Relaxed structures from a DFT study of N(CH3)3 adsorbed on Al-terminated Al3Ti(110)

They can include metastable forms and reference structures, such as a clean host or a free molecule. Learned potentials proposed many of the starting structures, and made any amorphous part.

A slab (Al66C3H9NTi18), relaxed in rev-vdW-DF2 with the first 48 atoms held:
97
Lattice="10.842 0 0 -2.7105 12.9145 0 0 0 25" pbc="T T F"
Al 1.355 2.152 6
Al 4.066 2.152 6
Al 6.776 2.152 6
Al 9.487 2.152 6
Al -1.355 6.457 6
Al 1.355 6.457 6
Al 4.066 6.457 6
Al 6.776 6.457 6
Al -1.355 10.762 6
Al 1.355 10.762 6
Al 4.066 10.762 6
Al 6.776 10.762 6
Al 0 0 7.355
Ti 2.711 0 7.355
Al 5.421 0 7.355
Ti 8.132 0 7.355
Ti 0 4.305 7.355
Al 2.71 4.305 7.355
Ti 5.421 4.305 7.355
Al 8.132 4.305 7.355
Al 0 8.61 7.355
Ti 2.711 8.61 7.355
Al 5.421 8.61 7.355
Ti 8.131 8.61 7.355
Al 1.355 2.152 8.71
Al 4.066 2.152 8.71
Al 6.776 2.152 8.71
Al 9.487 2.152 8.71
Al -1.355 6.457 8.71
Al 1.355 6.457 8.71
Al 4.066 6.457 8.71
Al 6.776 6.457 8.71
Al -1.355 10.762 8.71
Al 1.355 10.762 8.71
Al 4.066 10.762 8.71
Al 6.776 10.762 8.71
Ti 0 0 10.066
Al 2.711 0 10.066
Ti 5.421 0 10.066
Al 8.132 0 10.066
Al 0 4.305 10.066
Ti 2.71 4.305 10.066
Al 5.421 4.305 10.066
Ti 8.132 4.305 10.066
Ti 0 8.61 10.066
Al 2.711 8.61 10.066
Ti 5.421 8.61 10.066
Al 8.131 8.61 10.066
Al 9.485 2.15 11.413
Al 1.353 2.152 11.409
Al 4.061 2.154 11.408
Al 6.776 2.154 11.408
Al -1.355 6.457 11.41
Al 1.359 6.454 11.408
Al 4.069 6.459 11.41
Al 6.778 6.458 11.41
Al -1.355 10.759 11.374
Al 1.354 10.762 11.407
Al 4.062 10.764 11.371
Al 6.776 10.762 11.44
Ti 2.705 -0.001 12.775
Ti -0.001 4.302 12.785
Ti 5.419 4.305 12.783
Ti 2.712 8.606 12.777
Ti 8.137 8.617 12.784
Ti 5.41 12.91 12.775
Al 0.007 8.589 12.948
Al 5.41 0.014 12.95
Al 2.709 4.303 12.959
Al 8.13 4.303 12.96
Al 5.435 8.635 13.003
Al 8.118 12.889 12.98
Al -1.341 10.738 13.983
Al 4.039 10.771 13.978
Al 9.479 2.146 14.064
Al 1.349 2.151 14.059
Al 4.06 2.152 14.064
Al 6.774 2.151 14.059
Al 1.356 6.454 14.064
Al 4.068 6.454 14.06
Al 6.778 6.456 14.058
Al 9.483 6.457 14.062
Al 1.35 10.762 14.054
Al 6.765 10.794 14.239
N 6.77 10.87 16.428
H 7.784 9.014 16.525
H 5.424 12.505 16.543
H 7.884 12.674 16.494
H 6.005 8.902 16.572
H -1.979 11.181 16.591
H 4.661 10.894 16.663
C 6.872 9.477 16.926
C 7.927 11.658 16.913
C 5.535 11.494 16.958
H 6.897 9.466 18.03
H 7.914 11.711 18.016
H 5.581 11.541 18.061

A slab (Al66C3H9NTi18), relaxed in rev-vdW-DF2 with the first 48 atoms held:
97
Lattice="10.842 0 0 -2.7105 12.9145 0 0 0 25" pbc="T T F"
Al 1.355 2.152 6
Al 4.066 2.152 6
Al 6.776 2.152 6
Al 9.487 2.152 6
Al -1.355 6.457 6
Al 1.355 6.457 6
Al 4.066 6.457 6
Al 6.776 6.457 6
Al -1.355 10.762 6
Al 1.355 10.762 6
Al 4.066 10.762 6
Al 6.776 10.762 6
Al 0 0 7.355
Ti 2.711 0 7.355
Al 5.421 0 7.355
Ti 8.132 0 7.355
Ti 0 4.305 7.355
Al 2.71 4.305 7.355
Ti 5.421 4.305 7.355
Al 8.132 4.305 7.355
Al 0 8.61 7.355
Ti 2.711 8.61 7.355
Al 5.421 8.61 7.355
Ti 8.131 8.61 7.355
Al 1.355 2.152 8.71
Al 4.066 2.152 8.71
Al 6.776 2.152 8.71
Al 9.487 2.152 8.71
Al -1.355 6.457 8.71
Al 1.355 6.457 8.71
Al 4.066 6.457 8.71
Al 6.776 6.457 8.71
Al -1.355 10.762 8.71
Al 1.355 10.762 8.71
Al 4.066 10.762 8.71
Al 6.776 10.762 8.71
Ti 0 0 10.066
Al 2.711 0 10.066
Ti 5.421 0 10.066
Al 8.132 0 10.066
Al 0 4.305 10.066
Ti 2.71 4.305 10.066
Al 5.421 4.305 10.066
Ti 8.132 4.305 10.066
Ti 0 8.61 10.066
Al 2.711 8.61 10.066
Ti 5.421 8.61 10.066
Al 8.131 8.61 10.066
Al 1.359 2.155 11.407
Al 4.069 2.151 11.41
Al 6.778 2.15 11.41
Al 9.487 2.152 11.411
Al 1.355 6.456 11.41
Al 4.064 6.46 11.412
Al 6.774 6.457 11.409
Al 9.483 6.454 11.408
Al -1.356 10.763 11.407
Al 1.352 10.76 11.37
Al 4.065 10.762 11.439
Al 6.777 10.766 11.374
Ti 2.713 0.002 12.776
Ti -0.001 4.304 12.786
Ti 5.42 4.306 12.783
Ti 2.7 8.613 12.775
Ti 8.127 8.609 12.775
Ti 5.428 12.906 12.784
Al 0.007 0.019 12.948
Al -0.01 8.592 12.95
Al 2.71 4.307 12.96
Al 8.13 4.305 12.958
Al 5.408 8.634 12.978
Al 2.726 12.885 13.005
Al 1.329 10.749 13.976
Al 6.793 10.784 13.984
Al 1.358 2.155 14.063
Al 4.069 2.155 14.061
Al 6.778 2.154 14.057
Al 9.484 2.152 14.063
Al 1.354 6.459 14.062
Al 4.059 6.462 14.061
Al 6.771 6.457 14.059
Al 9.481 6.456 14.064
Al -1.359 10.761 14.054
Al 4.055 10.727 14.241
N 4.074 10.645 16.43
H 4.982 8.73 16.466
H 6.124 10.102 16.55
H 5.282 12.382 16.527
H 2.568 9.159 16.564
H 3.527 12.683 16.603
H 1.978 10.843 16.688
C 5.147 9.731 16.89
C 4.332 12.013 16.938
C 2.787 10.155 16.974
H 5.149 9.674 17.993
H 4.376 12.009 18.042
H 2.84 10.103 18.077

A slab (Al66C3H9NTi18), relaxed in rev-vdW-DF2 with the first 48 atoms held:
97
Lattice="10.842 0 0 -2.7105 12.9145 0 0 0 25" pbc="T T F"
Al 1.355 2.152 6
Al 4.066 2.152 6
Al 6.776 2.152 6
Al 9.487 2.152 6
Al -1.355 6.457 6
Al 1.355 6.457 6
Al 4.066 6.457 6
Al 6.776 6.457 6
Al -1.355 10.762 6
Al 1.355 10.762 6
Al 4.066 10.762 6
Al 6.776 10.762 6
Al 0 0 7.355
Ti 2.711 0 7.355
Al 5.421 0 7.355
Ti 8.132 0 7.355
Ti 0 4.305 7.355
Al 2.71 4.305 7.355
Ti 5.421 4.305 7.355
Al 8.132 4.305 7.355
Al 0 8.61 7.355
Ti 2.711 8.61 7.355
Al 5.421 8.61 7.355
Ti 8.131 8.61 7.355
Al 1.355 2.152 8.71
Al 4.066 2.152 8.71
Al 6.776 2.152 8.71
Al 9.487 2.152 8.71
Al -1.355 6.457 8.71
Al 1.355 6.457 8.71
Al 4.066 6.457 8.71
Al 6.776 6.457 8.71
Al -1.355 10.762 8.71
Al 1.355 10.762 8.71
Al 4.066 10.762 8.71
Al 6.776 10.762 8.71
Ti 0 0 10.066
Al 2.711 0 10.066
Ti 5.421 0 10.066
Al 8.132 0 10.066
Al 0 4.305 10.066
Ti 2.71 4.305 10.066
Al 5.421 4.305 10.066
Ti 8.132 4.305 10.066
Ti 0 8.61 10.066
Al 2.711 8.61 10.066
Ti 5.421 8.61 10.066
Al 8.131 8.61 10.066
Al 1.352 2.149 11.408
Al 4.066 2.152 11.411
Al 6.774 2.155 11.409
Al 9.484 2.154 11.409
Al -1.352 6.46 11.376
Al 1.356 6.457 11.407
Al 4.065 6.455 11.37
Al 6.777 6.458 11.44
Al -1.355 10.763 11.409
Al 1.359 10.765 11.408
Al 4.068 10.761 11.41
Al 6.778 10.759 11.41
Ti 2.711 0.001 12.786
Ti 8.132 0 12.782
Ti -0.003 4.303 12.775
Ti 5.414 4.311 12.781
Ti 2.714 8.61 12.776
Ti 8.141 8.604 12.779
Al 2.702 4.285 12.949
Al 0.008 8.625 12.95
Al 0.001 0.001 12.958
Al 5.421 0.001 12.96
Al 8.118 4.331 12.987
Al 5.436 8.582 12.998
Al 4.044 6.436 13.977
Al -1.333 6.469 13.986
Al 1.353 2.15 14.064
Al 4.068 2.155 14.065
Al 6.773 2.155 14.057
Al 9.483 2.151 14.06
Al 1.356 6.457 14.055
Al -1.355 10.763 14.06
Al 1.359 10.763 14.063
Al 4.07 10.764 14.061
Al 6.781 10.764 14.057
Al 6.774 6.457 14.243
N 6.813 6.472 16.436
H 6.902 4.359 16.524
H 8.491 5.173 16.475
H 8.599 7.615 16.523
H 7.1 8.568 16.561
H 4.876 5.65 16.673
H 4.943 7.441 16.675
C 7.474 5.224 16.889
C 7.576 7.646 16.922
C 5.449 6.525 17.01
H 7.524 5.199 17.992
H 7.607 7.646 18.026
H 5.503 6.522 18.113
